Relaxed structures from a DFT study of interstitial O at the Σ3 (112)[1-10] symmetric tilt grain boundary in CsCl-type RhAl

They can include metastable forms and reference structures, such as a clean host or a free molecule. Learned potentials proposed many of the starting structures, and made any amorphous part.

A slab (Al96ORh96), relaxed in r2SCAN with the first 24 atoms held:
193
Lattice="8.4246 5.159 0 -8.4246 5.159 0 0 0 41.01" pbc="T T F"
Rh -4.213 4.344 18.525
Rh 0 4.344 18.525
Rh 4.213 4.344 18.525
Rh 0 9.503 18.525
Al 0 1.785 18.557
Al -4.212 6.944 18.557
Al 0 6.944 18.557
Al 4.212 6.944 18.557
Rh -2.107 2.648 19.896
Rh 2.106 2.648 19.896
Al -6.319 5.22 19.896
Al -2.106 5.22 19.896
Al 2.106 5.22 19.896
Al 6.318 5.22 19.896
Rh -2.106 7.807 19.896
Rh 2.106 7.807 19.896
Al 0 1.784 21.236
Al -4.212 6.943 21.236
Al 0 6.943 21.236
Al 4.212 6.943 21.236
Rh -4.213 4.344 21.27
Rh 0 4.344 21.27
Rh 4.213 4.344 21.27
Rh 0 9.503 21.27
O 0.003 4.516 5.236
Al -0.009 3.212 6.359
Al -4.231 3.432 6.525
Al 4.217 3.433 6.523
Rh -0.004 5.973 6.534
Al -0.006 8.535 6.513
Rh -0.006 0.76 6.588
Rh -4.218 6.013 6.594
Rh 4.205 6.013 6.595
Al -2.106 1.664 7.526
Al 2.093 1.665 7.525
Al -2.105 6.844 7.563
Al 2.093 6.846 7.563
Rh -6.325 4.223 7.656
Rh -2.11 4.242 7.68
Rh 2.099 4.244 7.681
Rh 6.311 4.222 7.656
Al -0.007 5.151 8.847
Rh -0.006 2.574 8.873
Rh 4.196 2.571 8.918
Al -4.215 5.155 8.86
Al 4.202 5.156 8.861
Rh -0.007 7.709 8.907
Rh 4.213 7.73 8.919
Al -0.007 10.307 8.872
Al -2.107 3.442 10.041
Al 2.093 3.442 10.043
Al -2.116 8.604 10.044
Al 2.103 8.603 10.044
Rh -6.324 6.026 10.095
Rh -2.112 6.033 10.108
Rh 2.098 6.032 10.109
Rh 6.312 6.026 10.096
Al -0.005 1.727 11.276
Rh -4.216 4.303 11.304
Rh -0.007 4.303 11.297
Rh 4.205 4.303 11.304
Al -4.221 6.883 11.299
Al -0.006 6.883 11.299
Al 4.209 6.882 11.299
Rh -0.006 9.457 11.303
Rh -2.109 2.6 12.52
Rh 2.097 2.6 12.52
Al -6.323 5.174 12.5
Al -2.112 5.172 12.505
Al 2.102 5.172 12.505
Al 6.313 5.173 12.5
Rh -2.112 7.759 12.524
Rh 2.102 7.759 12.524
Rh -0.005 0.874 13.716
Al -4.215 3.462 13.722
Al -0.004 3.461 13.719
Al 4.207 3.461 13.721
Rh -4.218 6.034 13.723
Rh -0.004 6.032 13.72
Rh 4.209 6.034 13.723
Al -0.004 8.62 13.723
Al -2.109 1.743 14.948
Al 2.102 1.743 14.948
Rh -6.322 4.33 14.944
Rh -2.109 4.329 14.945
Rh 2.103 4.329 14.945
Rh 6.316 4.329 14.944
Al -2.11 6.902 14.949
Al 2.103 6.901 14.949
Rh -4.215 2.607 16.123
Rh -0.002 2.606 16.122
Rh 4.21 2.607 16.123
Rh -0.002 7.765 16.123
Al -0.002 0.033 16.168
Al -4.215 5.192 16.17
Al -0.002 5.192 16.169
Al 4.21 5.192 16.17
Al -2.107 3.476 17.414
Al 2.105 3.476 17.414
Rh -6.32 6.069 17.387
Rh -2.107 6.069 17.387
Rh 2.105 6.069 17.388
Rh 6.317 6.069 17.387
Al -2.107 8.635 17.413
Al 2.105 8.635 17.413
Al -2.107 3.475 22.377
Al 2.105 3.475 22.377
Rh -6.32 6.068 22.407
Rh -2.107 6.068 22.407
Rh 2.105 6.068 22.407
Rh 6.317 6.068 22.406
Al -2.107 8.634 22.377
Al 2.105 8.634 22.377
Al -0.002 0.032 23.625
Al -4.215 5.191 23.625
Al -0.002 5.191 23.625
Al 4.21 5.191 23.625
Rh -4.214 2.606 23.671
Rh -0.002 2.606 23.671
Rh 4.21 2.606 23.671
Rh -0.002 7.765 23.671
Al -2.109 1.74 24.841
Al 2.103 1.74 24.841
Al -2.109 6.899 24.841
Al 2.103 6.899 24.841
Rh -6.322 4.324 24.851
Rh -2.109 4.324 24.851
Rh 2.103 4.324 24.851
Rh 6.315 4.324 24.851
Rh -0.004 0.876 26.071
Al -4.216 3.461 26.075
Al -0.004 3.461 26.075
Al 4.208 3.461 26.075
Rh -4.217 6.036 26.071
Rh -0.004 6.036 26.071
Rh 4.208 6.035 26.071
Al -0.004 8.62 26.075
Rh -2.111 2.591 27.281
Rh 2.101 2.591 27.281
Al -6.324 5.172 27.282
Al -2.111 5.172 27.282
Al 2.101 5.172 27.282
Al 6.313 5.172 27.282
Rh -2.111 7.75 27.28
Rh 2.101 7.75 27.28
Al -0.006 1.726 28.509
Rh -4.219 4.314 28.489
Rh -0.007 4.314 28.489
Rh 4.206 4.314 28.489
Al -4.218 6.885 28.509
Al -0.006 6.885 28.509
Al 4.206 6.885 28.509
Rh -0.006 9.473 28.489
Al -2.113 3.436 29.714
Al 2.099 3.436 29.714
Rh -6.325 6.015 29.702
Rh -2.113 6.015 29.702
Rh 2.099 6.015 29.702
Rh 6.311 6.015 29.702
Al -2.113 8.594 29.714
Al 2.099 8.595 29.714
Rh -0.008 2.578 30.906
Rh 4.205 2.578 30.906
Rh -0.008 7.737 30.906
Rh 4.205 7.737 30.906
Al -4.22 5.155 30.972
Al -0.008 5.155 30.972
Al 4.205 5.155 30.972
Al 8.417 5.155 30.972
Rh -6.326 4.282 32.092
Rh -2.114 4.282 32.092
Rh 2.098 4.282 32.092
Rh 6.311 4.282 32.092
Al -2.114 1.708 32.151
Al 2.099 1.708 32.151
Al -2.114 6.867 32.151
Al 2.099 6.867 32.151
Rh -0.006 0.786 33.357
Rh -4.218 5.945 33.357
Rh -0.006 5.945 33.357
Rh 4.206 5.945 33.357
Al -4.219 3.389 33.482
Al -0.007 3.389 33.482
Al 4.206 3.389 33.482
Al -0.007 8.548 33.482
Rh -2.112 2.548 34.42
Rh 2.1 2.548 34.42
Rh -2.112 7.707 34.42
Rh 2.1 7.707 34.42
Al -6.324 5.137 34.494
Al -2.112 5.137 34.494
Al 2.1 5.137 34.494
Al 6.313 5.137 34.494
